Relaxed surfaces of HgZn2Mg2Se5 (Cm)

Miller indices refer to the conventional cell with roughly a = 13.7 Å, b = 4.1 Å, c = 10.1 Å, beta = 119.5°. A slab's termination, or an adsorbate's site, needn't be the most stable one. Unless it was free, the lattice is the bulk crystal's, which may come from another functional.

A (11-4) slab (5 Hg, 10 Mg, 25 Se and 10 Zn atoms), relaxed in r2SCAN+rVV10 with the first 10 atoms held:
50
Lattice="7.1997 0 0 2.3304 16.8572 0 0 0 22.7989" pbc="T T F"
Se 4.78 0.779 11.286
Mg 4.758 3.335 11.326
Se 7.276 7.485 11.297
Zn 2.398 6.754 11.434
Hg 7.132 10.131 11.414
Se 4.63 11.002 11.403
Zn 4.731 13.468 11.364
Mg 0.023 0.029 11.461
Se 2.385 4.282 11.513
Se 2.452 14.343 11.488
Se 2.44 14.253 6.912
Se 7.091 7.52 7.045
Se 4.547 0.788 7.153
Se 2.396 4.171 7.167
Se 4.613 10.957 7.263
Mg 2.119 6.606 7.695
Mg 6.853 9.91 7.673
Hg 9.196 16.683 7.718
Zn 4.408 3.087 7.766
Zn 4.414 13.265 7.807
Se 5.977 4.152 9.231
Mg 5.97 6.718 9.178
Hg 8.46 13.605 9.181
Zn 5.927 16.836 9.248
Mg 1.248 3.426 9.311
Zn 3.602 10.14 9.318
Se 8.486 10.938 9.274
Se 1.325 0.875 9.445
Se 5.869 14.362 9.363
Se 3.599 7.666 9.453
Se 5.945 14.266 13.346
Se 6.08 4.111 13.367
Se 3.536 7.65 13.414
Se 1.238 0.954 13.544
Zn 3.6 10.124 13.51
Mg 5.957 16.825 13.474
Zn 1.217 3.449 13.567
Hg 6.086 6.754 13.622
Se 8.486 10.958 13.561
Mg 8.374 13.509 13.568
Zn 2.083 6.567 14.974
Zn 9.274 16.649 15.013
Hg 4.375 3.046 15.081
Mg 6.885 9.826 15.125
Mg 4.426 13.232 15.065
Se 2.193 4.278 15.633
Se 4.638 10.8 15.595
Se 4.805 0.58 15.671
Se 2.296 14.383 15.684
Se 7.262 7.467 15.854

A (510) slab (5 Hg, 10 Mg, 25 Se and 10 Zn atoms), relaxed in r2SCAN+rVV10 with the first 10 atoms held:
50
Lattice="10.1216 0 0 -3.413 11.9327 0 0 0 22.8659" pbc="T T F"
Se 5.925 2.387 11.306
Zn 3.48 2.321 11.42
Zn 6.76 4.706 11.421
Mg -0.039 7.089 11.428
Hg 3.417 9.5 11.386
Mg -3.272 11.876 11.404
Se -0.697 11.902 11.36
Se -0.911 4.685 11.458
Se 6.072 9.453 11.467
Se 2.51 7.013 11.56
Se 2.52 7.245 7.044
Se 6.234 2.162 7.108
Se -0.794 11.563 7.126
Se -0.611 4.786 7.16
Se 5.814 9.362 7.167
Hg 3.752 1.866 7.707
Mg 7.087 4.451 7.677
Mg -3.246 11.559 7.671
Zn 0.292 6.884 7.799
Zn 3.541 9.257 7.82
Hg 3.302 5.981 9.2
Zn 6.792 1.206 9.28
Mg 0.015 3.565 9.307
Mg 6.769 8.29 9.27
Se -0.767 8.374 9.346
Zn -0.001 10.726 9.267
Se 2.476 10.824 9.286
Se 9.254 1.151 9.378
Se 2.559 3.432 9.443
Se 5.985 5.878 9.404
Se 5.912 5.966 13.346
Se 2.67 3.559 13.39
Se 9.385 1.111 13.506
Se -0.906 8.271 13.518
Zn 6.75 8.282 13.546
Mg 0.092 3.53 13.573
Zn 3.464 5.9 13.55
Se 2.518 10.638 13.636
Mg -0.039 10.674 13.57
Hg 6.686 1.287 13.65
Zn 3.735 9.092 14.986
Zn -3.157 11.476 15.011
Hg 7.09 4.461 15.135
Mg 3.57 2.051 15.196
Mg 0.364 6.837 15.151
Se 2.823 6.989 15.623
Se 6.013 9.368 15.587
Se -0.905 11.773 15.695
Se -0.547 4.605 15.795
Se 5.949 2.276 15.968

A (010) slab (5 Hg, 10 Mg, 25 Se and 10 Zn atoms), relaxed in r2SCAN+rVV10:
50
Lattice="10.1216 0 0 3.2955 11.988 0 0 0 22.5744" pbc="T T F"
Se 5.877 4.617 6.815
Se 9.075 9.584 7.003
Se 5.996 11.919 6.966
Se 9.221 2.552 7.1
Se 2.61 7.271 7.06
Mg 10.281 7.454 7.523
Hg 0.245 0.298 7.619
Mg 3.506 5.001 7.559
Zn 6.925 2.675 7.697
Zn 6.823 9.817 7.701
Hg 6.594 5.867 9.014
Mg 3.352 1.11 9.14
Mg 9.909 10.711 9.127
Se 2.349 3.475 9.203
Zn 9.992 3.53 9.187
Se 9.271 5.878 9.207
Zn 3.259 8.273 9.174
Se 12.456 10.545 9.178
Se 5.928 1.201 9.286
Se 5.728 8.393 9.28
Zn 6.73 2.387 11.287
Se 9.193 2.475 11.287
Se 5.779 4.638 11.287
Mg 3.209 4.691 11.287
Mg 10.027 7.142 11.287
Se 2.503 7.177 11.287
Zn 6.608 9.506 11.287
Se 9.068 9.534 11.287
Se 5.889 11.867 11.287
Hg 13.322 11.916 11.287
Se 5.928 1.201 13.288
Se 5.728 8.393 13.294
Mg 3.352 1.11 13.434
Se 2.349 3.475 13.372
Zn 9.992 3.53 13.387
Se 9.271 5.878 13.368
Zn 3.259 8.273 13.4
Se 12.456 10.545 13.396
Mg 9.909 10.711 13.447
Hg 6.594 5.867 13.56
Zn 6.925 2.675 14.877
Zn 6.823 9.817 14.873
Hg 0.245 0.298 14.955
Mg 3.506 5.001 15.015
Mg 10.281 7.454 15.051
Se 9.221 2.552 15.475
Se 2.61 7.271 15.515
Se 9.075 9.584 15.572
Se 5.996 11.919 15.608
Se 5.877 4.617 15.76

A (30-2) slab (5 Hg, 10 Mg, 25 Se and 10 Zn atoms), relaxed in r2SCAN+rVV10 with the first 10 atoms held:
50
Lattice="4.1272 0 0 0 29.2259 0 0 0 22.8695" pbc="T T F"
Se 0 21.878 11.312
Se 0 27.912 11.346
Hg 2.064 2.93 11.402
Zn 2.064 20.526 11.387
Mg 2.064 26.402 11.356
Se 0 4.597 11.459
Mg 2.064 8.754 11.468
Zn 2.064 14.63 11.457
Se 0 15.994 11.476
Se 0 10.242 11.558
Se 0 10.239 7.009
Se 0 16.299 7.058
Se 0 22.3 7.127
Se 0 4.307 7.218
Se 0 27.914 7.155
Mg 2.064 15.045 7.581
Zn 2.064 9.218 7.715
Mg 2.064 26.646 7.707
Zn 2.064 3.248 7.837
Hg 2.064 20.922 7.823
Mg 0 5.885 9.212
Zn 0 29.186 9.215
Se 2.064 1.34 9.281
Se 2.064 7.41 9.281
Hg 0 11.614 9.262
Mg 0 17.468 9.307
Zn 0 23.376 9.315
Se 2.064 13.297 9.393
Se 2.064 24.763 9.396
Se 2.064 18.96 9.501
Se 2.064 13.076 13.354
Se 2.064 19.117 13.399
Mg 0 17.594 13.532
Se 2.064 24.947 13.458
Se 2.064 1.481 13.641
Zn 0 5.867 13.577
Se 2.064 7.257 13.551
Zn 0 11.712 13.567
Mg 0 29.21 13.608
Hg 0 23.257 13.66
Zn 2.064 3.444 15.003
Hg 2.064 15.051 15.027
Mg 2.064 9.259 15.11
Zn 2.064 26.697 15.078
Mg 2.064 20.857 15.217
Se 0 4.522 15.594
Se 0 10.526 15.672
Se 0 27.747 15.702
Se 0 16.402 15.796
Se 0 22.021 15.963
